Relaxed crystal structures

AcSbS3 (I4/mcm), relaxed in r2SCAN+rVV10:
{"group": "I4/mcm", "cell": {"a": 7.058, "c": 10.366}, "sites": [["Ac", "4b", 0, 0.5, 0.25], ["Sb", "4c", 0, 0, 0], ["S", "4a", 0, 0, 0.25], ["S", "8h", 0.1689, 0.6689, 0]]}

AcSbS3 (P212121), relaxed in r2SCAN+rVV10:
{"group": "P2_12_12_1", "cell": {"a": 7.889, "b": 4.417, "c": 14.496}, "sites": [["Ac", "4a", 0.4142, 0.2376, 0.0948], ["Sb", "4a", 0.1266, 0.3569, 0.3217], ["S", "4a", 0.311, 0.2614, 0.4555], ["S", "4a", 0.1685, 0.2787, 0.7415], ["S", "4a", 0.031, 0.2585, 0.1002]]}

AcSbS3 (Pnma), no spin, relaxed in r2SCAN+rVV10:
{"group": "Pnma", "cell": {"a": 7.979, "b": 4.227, "c": 14.528}, "sites": [["Ac", "4c", 0.4131, 0.25, 0.8474], ["Sb", "4c", 0.1237, 0.25, 0.0745], ["S", "4c", 0.31, 0.25, 0.2076], ["S", "4c", 0.1736, 0.25, 0.492], ["S", "4c", 0.0282, 0.25, 0.851]]}

YSbS3 (Pnma), no spin, relaxed in r2SCAN+rVV10:
{"group": "Pnma", "cell": {"a": 7.665, "b": 3.751, "c": 15.303}, "sites": [["Y", "4c", 0.0992, 0.25, 0.2083], ["Sb", "4c", 0.2801, 0.25, 0.9663], ["S", "4c", 0.01, 0.25, 0.4007], ["S", "4c", 0.1786, 0.25, 0.7804], ["S", "4c", 0.3793, 0.25, 0.5762]]}

AcSbS3 (P212121), relaxed in r2SCAN+rVV10:
{"group": "P2_12_12_1", "cell": {"a": 11.817, "b": 4.186, "c": 10.721}, "sites": [["Ac", "4a", 0.6911, 0.756, 0.7615], ["Sb", "4a", 0.5331, 0.359, 0.4506], ["S", "4a", 0.6229, 0.7395, 0.3033], ["S", "4a", 0.7174, 0.2666, 0.5541], ["S", "4a", 0.4646, 0.75, 0.6196]]}

AcSbS3 (P21), no spin, relaxed in r2SCAN+rVV10:
{"group": "P2_1", "cell": {"a": 5.565, "b": 6.714, "c": 7.201, "beta": 105.77}, "sites": [["Ac", "2a", 0.3193, 0.25, 0.7011], ["Sb", "2a", 0.0755, 0.26, 0.1198], ["S", "2a", 0.6425, 0.2797, 0.1218], ["S", "2a", 0.1945, 0.9854, 0.3407], ["S", "2a", 0.2054, 0.5278, 0.3479]]}

AcSbS3 (P21/c), relaxed in r2SCAN+rVV10:
{"group": "P2_1/c", "cell": {"a": 5.557, "b": 6.741, "c": 14.413, "beta": 106.03}, "sites": [["Ac", "4e", 0.3199, 0.2119, 0.3496], ["Sb", "4e", 0.0751, 0.2615, 0.0588], ["S", "4e", 0.641, 0.2717, 0.0605], ["S", "4e", 0.1849, 0.9667, 0.1557], ["S", "4e", 0.2104, 0.5084, 0.1856]]}

AcSbS3 (P21/c), relaxed in r2SCAN+rVV10:
{"group": "P2_1/n", "cell": {"a": 4.326, "b": 7.951, "c": 14.541, "beta": 88.77}, "sites": [["Ac", "4e", 0.7538, 0.5902, 0.1534], ["Sb", "4e", 0.3392, 0.13, 0.0748], ["S", "4e", 0.2608, 0.3158, 0.2071], ["S", "4e", 0.7429, 0.3293, 0.9911], ["S", "4e", 0.7639, 0.9748, 0.1502]]}

AcSbS3 (Pna21), relaxed in r2SCAN+rVV10:
{"group": "Pna2_1", "cell": {"a": 7.893, "b": 14.493, "c": 4.394}, "sites": [["Ac", "4a", 0.5859, 0.155, 0.7376], ["Sb", "4a", 0.1245, 0.0722, 0.3598], ["S", "4a", 0.3108, 0.2049, 0.2557], ["S", "4a", 0.3312, 0.9916, 0.7258], ["S", "4a", 0.9697, 0.1495, 0.7741]]}

AcSbS3 (C2/c), relaxed in r2SCAN+rVV10:
{"group": "C2/c", "cell": {"a": 14.352, "b": 5.528, "c": 13.54, "beta": 96.49}, "sites": [["Ac", "8f", 0.1542, 0.4941, 0.3651], ["Sb", "8f", 0.0642, -0.0307, 0.136], ["S", "8f", 0.0583, 0.5256, 0.1369], ["S", "8f", 0.1596, 0.0041, 0.9992], ["S", "8f", 0.1881, -0.0031, 0.2739]]}

AcSbS3 (P21/c), relaxed in r2SCAN+rVV10:
{"group": "P2_1/n", "cell": {"a": 5.568, "b": 13.837, "c": 6.734, "beta": 90.27}, "sites": [["Ac", "4e", 0.5737, 0.1502, 0.7122], ["Sb", "4e", 0.0306, 0.0587, 0.2629], ["S", "4e", 0.5969, 0.0612, 0.2714], ["S", "4e", 0.0733, 0.1552, 0.9676], ["S", "4e", 0.0759, 0.186, 0.5094]]}

AcSbS3 (Pna21), relaxed in r2SCAN+rVV10:
{"group": "Pna2_1", "cell": {"a": 7.753, "b": 6.869, "c": 9.959}, "sites": [["Ac", "4a", 0.0999, 0.9626, 0.25], ["Sb", "4a", 0.0222, 0.4794, 0.0201], ["S", "4a", 0.4514, 0.1417, 0.2541], ["S", "4a", 0.3018, 0.6614, 0.0677], ["S", "4a", 0.3256, 0.6774, 0.4454]]}

AcSbS3 (P21/c), relaxed in r2SCAN+rVV10:
{"group": "P2_1/a", "cell": {"a": 10.938, "b": 6.837, "c": 7.333, "beta": 106.31}, "sites": [["Ac", "4e", 0.1594, 0.2622, 0.6981], ["Sb", "4e", 0.0362, 0.2779, 0.117], ["S", "4e", 0.814, 0.3249, 0.109], ["S", "4e", 0.0805, 0.992, 0.3166], ["S", "4e", 0.1125, 0.5274, 0.3605]]}

AcSbS3 (P21/c), relaxed in r2SCAN+rVV10:
{"group": "P2_1/c", "cell": {"a": 8.938, "b": 15.667, "c": 15.203, "beta": 106.9}, "sites": [["Ac", "4e", 0.166, 0.1002, 0.0956], ["Ac", "4e", 0.2265, 0.6721, 0.7014], ["Ac", "4e", 0.2693, 0.1738, 0.7879], ["Ac", "4e", 0.324, 0.5922, 0.4058], ["Sb", "4e", 0.049, 0.0495, 0.3514], ["Sb", "4e", 0.1239, 0.6736, 0.9904], ["Sb", "4e", 0.3994, 0.1787, 0.5373], ["Sb", "4e", 0.4469, 0.5308, 0.1478], ["S", "4e", 0.0244, 0.032, 0.7935], ["S", "4e", 0.048, 0.7479, 0.3411], ["S", "4e", 0.0662, 0.2456, 0.95], ["S", "4e", 0.1424, 0.5733, 0.5309], ["S", "4e", 0.2016, 0.6286, 0.1996], ["S", "4e", 0.2282, 0.0801, 0.6019], ["S", "4e", 0.2518, 0.1309, 0.3056], ["S", "4e", 0.3595, 0.0948, 0.9684], ["S", "4e", 0.374, 0.5781, 0.8986], ["S", "4e", 0.3701, 0.7445, 0.5508], ["S", "4e", 0.4667, 0.2308, 0.178], ["S", "4e", 0.4743, 0.5246, 0.6955]]}
